Relaxed structures from a DFT study of the etch step (*O)SiF3 + PF5(g) → *OPF4 + SiF4(g) (PF5 breaking the last Si-O back bond; once the site has reacted with 2 HF) on amorphous SiO2 with 4.1 OH per nm²

They can include metastable forms, forms that only their symmetry keeps from distorting, and reference structures, such as a clean host or a free molecule. Many lattices were held, and may come from another functional. Learned potentials proposed many of the starting structures, and made any amorphous part.

A slab (4 F, 13 H, 59 O, 1 P and 28 Si atoms), relaxed in r2SCAN+rVV10 with the first 34 atoms held:
105
Lattice="12.0481 0 0 -0.1842 12.0409 0 0 0 27.5" pbc="T T F"
H 6.495 8.504 6
H 1.397 2.37 6.221
H 5.891 4.253 6.189
H 11.44 11.547 6.236
O 0.269 11.59 6.618
O 0.771 2.226 6.933
O 8.161 3.645 7.092
H 10.634 4.226 7.212
Si 6.606 3.958 7.436
Si 6.571 8.685 7.449
Si 0.771 0.764 7.654
O 7.192 10.182 7.744
H 2.94 4.14 7.884
Si 9.444 3.98 8.027
O 5.941 2.668 8.148
O 7.549 7.546 8.092
O 5.076 8.57 8.086
O 2.237 0.405 8.21
O 6.488 5.182 8.481
O 9.145 0.083 8.704
O 11.695 0.874 8.784
O 9.067 5.368 8.81
O 3.884 10.753 8.875
O 9.703 2.679 8.951
Si 7.654 6.183 8.968
Si 7.948 10.878 9
Si 3.326 0.06 9.346
Si 10.2 1.178 9.301
Si 4.285 9.267 9.312
O 8.806 9.659 9.647
O 2.968 8.441 9.835
O 6.863 11.426 10.101
O 5.329 9.28 10.562
O 2.308 11.819 10.685
Si 2.942 4.27 9.349
O 2.965 5.868 9.495
Si 5.342 2.522 9.647
O 4.481 1.15 9.66
O 4.31 3.706 10.001
O 1.71 3.575 10.181
O 7.348 6.469 10.527
Si 2.869 7.023 10.592
O 6.577 2.68 10.681
O 10.269 1.05 10.907
Si 9.272 9.526 11.196
O 1.455 6.797 11.354
O 10.822 9.898 11.395
O 4.172 7.037 11.571
Si 1.285 3.25 11.725
Si 7.152 11.53 11.71
O 11.72 3.073 11.803
O 9.014 8.043 11.755
O 9.035 3.161 11.896
Si 4.991 8.413 11.922
Si 10.365 2.216 12.032
Si 7.519 2.547 11.991
Si 7.691 7.133 11.952
O 7.77 0.966 12.14
O 8.392 10.563 12.061
Si 2.057 0.272 12.152
O 2.035 1.899 12.251
O 0.36 11.788 12.316
O 6.439 8.017 12.507
O 1.703 4.524 12.663
Si 11.644 10.416 12.678
Si 1.224 6.076 12.791
O 5.967 11.16 12.752
O 4.009 9.24 12.896
O 8.02 6.041 13.083
O 0.595 9.221 13.086
O 6.744 3.084 13.305
O 11.737 6.125 13.337
O 2.795 11.604 13.276
O 10.385 1.51 13.489
O 2.037 7.047 13.831
H 7.216 3.665 13.936
O 10.671 10.888 13.906
Si 3.445 10.293 13.99
Si 1.295 8.426 14.325
H 6.536 1.472 14.363
Si 6.103 11.248 14.401
Si 10.809 0.349 14.516
Si 8.26 6.214 14.682
O 6.698 0.68 14.904
Si 11.332 6.534 14.873
O 2.371 9.475 14.916
O 4.647 10.782 14.938
O 9.751 6.794 14.955
O 7.187 10.173 14.977
O 0.175 0.636 15.241
O 8.077 4.667 15.171
H 8.04 10.548 15.228
O 0.094 7.905 15.297
H 7.184 8.124 15.267
O 7.189 7.164 15.413
H 0.33 1.522 15.578
O 9.584 0.212 15.65
O 11.777 5.301 15.834
H 8.27 4.385 16.068
F 10.169 2.314 16.348
H 0.031 5.508 16.72
P 9.204 1.112 16.87
F 8.057 2.158 16.92
F 8.213 0.013 17.424
F 10.063 1.017 18.151

A slab (4 F, 13 H, 59 O, 1 P and 28 Si atoms), relaxed in r2SCAN+rVV10 with the first 34 atoms held:
105
Lattice="12.0481 0 0 -0.1842 12.0409 0 0 0 27.5" pbc="T T F"
H 6.495 8.504 6
H 1.397 2.37 6.221
H 5.891 4.253 6.189
H 11.44 11.547 6.235
O 0.269 11.591 6.618
O 0.771 2.226 6.933
O 8.161 3.645 7.092
H 10.633 4.226 7.212
Si 6.606 3.958 7.436
Si 6.571 8.685 7.449
Si 0.771 0.764 7.654
O 7.192 10.182 7.743
H 2.94 4.14 7.884
Si 9.444 3.98 8.027
O 5.941 2.668 8.148
O 7.549 7.546 8.092
O 5.076 8.57 8.086
O 2.237 0.405 8.21
O 6.488 5.182 8.481
O 9.145 0.083 8.704
O 11.695 0.874 8.784
O 9.067 5.368 8.81
O 3.884 10.753 8.875
O 9.703 2.679 8.951
Si 7.654 6.183 8.968
Si 7.948 10.878 9
Si 3.326 0.06 9.347
Si 10.2 1.178 9.301
Si 4.285 9.267 9.312
O 8.806 9.659 9.647
O 2.968 8.441 9.835
O 6.863 11.426 10.101
O 5.329 9.28 10.562
O 2.308 11.819 10.685
Si 2.934 4.273 9.351
O 2.976 5.87 9.499
Si 5.34 2.522 9.647
O 4.485 1.147 9.659
O 4.298 3.696 10.001
O 1.69 3.6 10.184
O 7.336 6.468 10.526
Si 2.869 7.025 10.594
O 6.572 2.69 10.683
O 10.252 1.047 10.908
Si 9.271 9.517 11.195
O 1.452 6.8 11.349
O 10.828 9.858 11.384
O 4.162 7.049 11.586
Si 1.264 3.259 11.726
Si 7.16 11.522 11.714
O 11.703 3.062 11.814
O 8.999 8.038 11.757
O 9.025 3.147 11.921
Si 4.983 8.425 11.928
Si 10.352 2.198 12.049
Si 7.503 2.547 12.002
Si 7.675 7.13 11.952
Si 2.031 0.288 12.135
O 7.735 0.965 12.15
O 8.416 10.576 12.055
O 2.03 1.911 12.228
O 0.333 11.793 12.233
O 6.431 8.024 12.511
Si 11.673 10.402 12.637
O 1.674 4.531 12.673
Si 1.208 6.087 12.786
O 5.991 11.116 12.765
O 4.005 9.258 12.903
O 0.659 9.227 13.025
O 7.992 6.034 13.084
O 6.726 3.088 13.313
O 11.726 6.157 13.335
O 2.737 11.61 13.276
O 10.37 1.474 13.501
O 2.032 7.04 13.839
H 7.193 3.676 13.938
O 10.768 10.876 13.912
Si 3.418 10.314 13.984
Si 1.293 8.434 14.302
H 6.569 1.468 14.406
Si 6.08 11.252 14.407
Si 10.977 0.362 14.484
Si 8.224 6.244 14.681
O 6.703 0.664 14.933
O 0.387 0.894 14.942
Si 11.289 6.574 14.868
O 9.713 6.835 14.933
O 2.355 9.487 14.918
O 4.591 10.86 14.93
O 7.127 10.138 14.989
O 8.047 4.71 15.215
H 7.125 8.158 15.177
O 0.071 7.943 15.255
O 7.149 7.208 15.387
H 0.829 0.405 15.643
O 9.954 0.264 15.801
H 7.5 10.394 15.843
O 11.598 5.382 15.922
H 8.178 4.498 16.141
H 0.461 5.135 16.097
F 9.639 9.838 16.889
F 11.424 11.131 16.923
P 9.827 11.37 17.036
F 8.244 11.498 17.271
F 10.055 11.981 18.435
